Relaxed crystal structures

CaNi2O2 (I41/amd), relaxed in r2SCAN:
{"group": "I4_1/amd", "origin": 2, "cell": {"a": 5.289, "c": 9.243}, "sites": [["Ca", "4a", 0, 0.75, 0.125], ["Ni", "8d", 0, 0, 0.5], ["O", "8e", 0, 0.25, 0.6324]]}

Ni2O (Pn-3m), relaxed in r2SCAN:
{"group": "Pn-3m", "origin": 2, "cell": {"a": 4.082}, "sites": [["Ni", "4b", 0, 0, 0], ["O", "2a", 0.25, 0.25, 0.25]]}

Ni8O7 (R-3m), relaxed in r2SCAN:
{"group": "R-3m", "cell": {"a": 2.906, "c": 57.163}, "sites": [["O", "3a", 0, 0, 0], ["Ni", "6c", 0, 0, 0.3121], ["O", "6c", 0, 0, 0.3759], ["Ni", "6c", 0, 0, 0.0638], ["O", "6c", 0, 0, 0.2483], ["Ni", "6c", 0, 0, 0.4397], ["O", "6c", 0, 0, 0.1274], ["Ni", "6c", 0, 0, 0.1843]]}

Ni33O32 (P-42m), relaxed in r2SCAN:
{"group": "P-42m", "cell": {"a": 8.315, "c": 8.639}, "sites": [["Ni", "1a", 0, 0, 0], ["Ni", "4n", 0.1262, 0.1262, 0.3807], ["Ni", "4n", 0.1398, 0.1398, 0.8355], ["Ni", "4n", 0.3752, 0.3752, 0.3741], ["Ni", "4n", 0.3764, 0.3764, 0.8761], ["Ni", "8o", 0.1245, 0.373, 0.1252], ["Ni", "8o", 0.1257, 0.3787, 0.6212], ["O", "4n", 0.1281, 0.1281, 0.1531], ["O", "4n", 0.1299, 0.1299, 0.6081], ["O", "4n", 0.375, 0.375, 0.1254], ["O", "4n", 0.3756, 0.3756, 0.6246], ["O", "8o", 0.1249, 0.3775, 0.3753], ["O", "8o", 0.1262, 0.3776, 0.8764]]}

CaNi2O2 (P-3m1), relaxed in r2SCAN:
{"group": "P-3m1", "cell": {"a": 3.101, "c": 6.98}, "sites": [["Ca", "1a", 0, 0, 0], ["O", "2d", "1/3", "2/3", 0.2026], ["Ni", "2d", "1/3", "2/3", 0.6319]]}

Ni10O9 (R-3m), relaxed in r2SCAN:
{"group": "R-3m", "cell": {"a": 2.922, "c": 70.932}, "sites": [["O", "3a", 0, 0, 0], ["Ni", "6c", 0, 0, 0.3163], ["O", "6c", 0, 0, 0.3674], ["Ni", "6c", 0, 0, 0.0511], ["O", "6c", 0, 0, 0.2652], ["Ni", "6c", 0, 0, 0.4185], ["O", "6c", 0, 0, 0.1022], ["Ni", "6c", 0, 0, 0.214], ["O", "6c", 0, 0, 0.4695], ["Ni", "6c", 0, 0, 0.1533]]}
